Relaxed structures from a DFT study of IrCp adsorbed on Ir(111)

They can include metastable forms and reference structures, such as a clean host or a free molecule. Learned potentials proposed many of the starting structures, and made any amorphous part.

A slab (C5H5Ir97), relaxed in rev-vdW-DF2 with the first 64 atoms held:
107
Lattice="10.9144 0 0 -5.4572 9.4522 0 0 0 27.5" pbc="T T F"
Ir 1.364 0.788 6
Ir 4.093 0.788 6
Ir 6.822 0.788 6
Ir 9.55 0.788 6
Ir 0 3.151 6
Ir 2.729 3.151 6
Ir 5.457 3.151 6
Ir 8.186 3.151 6
Ir -1.364 5.514 6
Ir 1.364 5.514 6
Ir 4.093 5.514 6
Ir 6.822 5.514 6
Ir -2.729 7.877 6
Ir 0 7.877 6
Ir 2.729 7.877 6
Ir 5.457 7.877 6
Ir 0 0 8.228
Ir 2.729 0 8.228
Ir 5.457 0 8.228
Ir 8.186 0 8.228
Ir -1.364 2.363 8.228
Ir 1.364 2.363 8.228
Ir 4.093 2.363 8.228
Ir 6.822 2.363 8.228
Ir -2.729 4.726 8.228
Ir 0 4.726 8.228
Ir 2.729 4.726 8.228
Ir 5.457 4.726 8.228
Ir -4.093 7.089 8.228
Ir -1.364 7.089 8.228
Ir 1.364 7.089 8.228
Ir 4.093 7.089 8.228
Ir 0 1.575 10.456
Ir 2.729 1.575 10.456
Ir 5.457 1.575 10.456
Ir 8.186 1.575 10.456
Ir -1.364 3.938 10.456
Ir 1.364 3.938 10.456
Ir 4.093 3.938 10.456
Ir 6.822 3.938 10.456
Ir -2.729 6.301 10.456
Ir 0 6.301 10.456
Ir 2.729 6.301 10.456
Ir 5.457 6.301 10.456
Ir -4.093 8.665 10.456
Ir -1.364 8.665 10.456
Ir 1.364 8.665 10.456
Ir 4.093 8.665 10.456
Ir 1.364 0.788 12.684
Ir 4.093 0.788 12.684
Ir 6.822 0.788 12.684
Ir 9.55 0.788 12.684
Ir 0 3.151 12.684
Ir 2.729 3.151 12.684
Ir 5.457 3.151 12.684
Ir 8.186 3.151 12.684
Ir -1.364 5.514 12.684
Ir 1.364 5.514 12.684
Ir 4.093 5.514 12.684
Ir 6.822 5.514 12.684
Ir -2.729 7.877 12.684
Ir 0 7.877 12.684
Ir 2.729 7.877 12.684
Ir 5.457 7.877 12.684
Ir -1.36 2.36 14.896
Ir 1.367 2.362 14.9
Ir 4.097 2.368 14.897
Ir 6.826 2.362 14.904
Ir -2.721 4.722 14.897
Ir 0.005 4.724 14.896
Ir 2.743 4.737 14.919
Ir 5.457 4.735 14.91
Ir -1.361 7.086 14.904
Ir 1.38 7.088 14.909
Ir 4.096 7.087 14.904
Ir 6.814 7.085 14.91
Ir -2.73 9.447 14.897
Ir 0.006 9.449 14.899
Ir 2.737 9.439 14.909
Ir 5.455 9.435 14.918
Ir 0.015 1.576 17.087
Ir 2.741 1.568 17.084
Ir 5.465 1.568 17.087
Ir 8.198 1.577 17.084
Ir -1.348 3.929 17.087
Ir 1.371 3.926 17.087
Ir 4.107 3.901 17.083
Ir 6.84 3.921 17.087
Ir 5.558 6.243 17.136
Ir -2.704 6.294 17.087
Ir 0.005 6.29 17.084
Ir 2.665 6.256 17.137
Ir -4.054 8.671 17.083
Ir -1.354 8.662 17.087
Ir 1.343 8.677 17.081
Ir 4.099 8.744 17.135
Ir 4.128 7.069 19.047
H 3.192 4.973 20.895
H 5.845 5.544 20.886
C 3.632 5.967 20.92
C 5.035 6.27 20.913
C 2.911 7.209 20.915
H 1.831 7.32 20.882
C 5.184 7.697 20.915
H 6.124 8.243 20.881
C 3.87 8.276 20.899
H 3.642 9.338 20.858

A slab (C5H5Ir97), relaxed in rev-vdW-DF2 with the first 64 atoms held:
107
Lattice="10.9144 0 0 -5.4572 9.4522 0 0 0 27.5" pbc="T T F"
Ir 1.364 0.788 6
Ir 4.093 0.788 6
Ir 6.822 0.788 6
Ir 9.55 0.788 6
Ir 0 3.151 6
Ir 2.729 3.151 6
Ir 5.457 3.151 6
Ir 8.186 3.151 6
Ir -1.364 5.514 6
Ir 1.364 5.514 6
Ir 4.093 5.514 6
Ir 6.822 5.514 6
Ir -2.729 7.877 6
Ir 0 7.877 6
Ir 2.729 7.877 6
Ir 5.457 7.877 6
Ir 0 0 8.228
Ir 2.729 0 8.228
Ir 5.457 0 8.228
Ir 8.186 0 8.228
Ir -1.364 2.363 8.228
Ir 1.364 2.363 8.228
Ir 4.093 2.363 8.228
Ir 6.822 2.363 8.228
Ir -2.729 4.726 8.228
Ir 0 4.726 8.228
Ir 2.729 4.726 8.228
Ir 5.457 4.726 8.228
Ir -4.093 7.089 8.228
Ir -1.364 7.089 8.228
Ir 1.364 7.089 8.228
Ir 4.093 7.089 8.228
Ir 0 1.575 10.456
Ir 2.729 1.575 10.456
Ir 5.457 1.575 10.456
Ir 8.186 1.575 10.456
Ir -1.364 3.938 10.456
Ir 1.364 3.938 10.456
Ir 4.093 3.938 10.456
Ir 6.822 3.938 10.456
Ir -2.729 6.301 10.456
Ir 0 6.301 10.456
Ir 2.729 6.301 10.456
Ir 5.457 6.301 10.456
Ir -4.093 8.665 10.456
Ir -1.364 8.665 10.456
Ir 1.364 8.665 10.456
Ir 4.093 8.665 10.456
Ir 1.364 0.788 12.684
Ir 4.093 0.788 12.684
Ir 6.822 0.788 12.684
Ir 9.55 0.788 12.684
Ir 0 3.151 12.684
Ir 2.729 3.151 12.684
Ir 5.457 3.151 12.684
Ir 8.186 3.151 12.684
Ir -1.364 5.514 12.684
Ir 1.364 5.514 12.684
Ir 4.093 5.514 12.684
Ir 6.822 5.514 12.684
Ir -2.729 7.877 12.684
Ir 0 7.877 12.684
Ir 2.729 7.877 12.684
Ir 5.457 7.877 12.684
Ir 2.729 -0.001 14.903
Ir 8.197 0.003 14.917
Ir 1.365 2.358 14.894
Ir 4.095 2.361 14.901
Ir 6.814 2.366 14.879
Ir 9.549 2.35 14.92
Ir -2.723 4.721 14.902
Ir 0.004 4.719 14.903
Ir 2.733 4.725 14.901
Ir 5.46 4.726 14.899
Ir -4.09 7.088 14.901
Ir -1.359 7.088 14.898
Ir 1.372 7.093 14.908
Ir 4.096 7.083 14.881
Ir 0.011 9.45 14.908
Ir 5.452 9.45 14.92
Ir 0.028 1.576 17.148
Ir 2.741 1.573 17.079
Ir 5.473 1.574 17.077
Ir 1.38 3.931 17.082
Ir 4.106 3.935 17.083
Ir 6.835 3.928 17.075
Ir -1.35 3.962 17.085
Ir -2.713 6.295 17.085
Ir 0.017 6.295 17.087
Ir 2.747 6.299 17.079
Ir 5.464 6.297 17.075
Ir -4.049 8.645 17.09
Ir -1.349 8.658 17.086
Ir 1.361 8.652 17.095
Ir 8.185 1.603 17.161
Ir 4.132 8.632 17.157
Ir 9.44 0.717 19.16
H 0.504 2.125 20.798
C -0.374 1.495 20.913
H -4.954 8.871 20.919
C 10.543 0.059 20.982
C 9.184 1.954 21.002
H 8.855 2.989 20.959
C 3.721 9.078 21.049
H 7.25 0.803 21.094
C 8.337 0.798 21.061
H 3.379 8.047 21.074
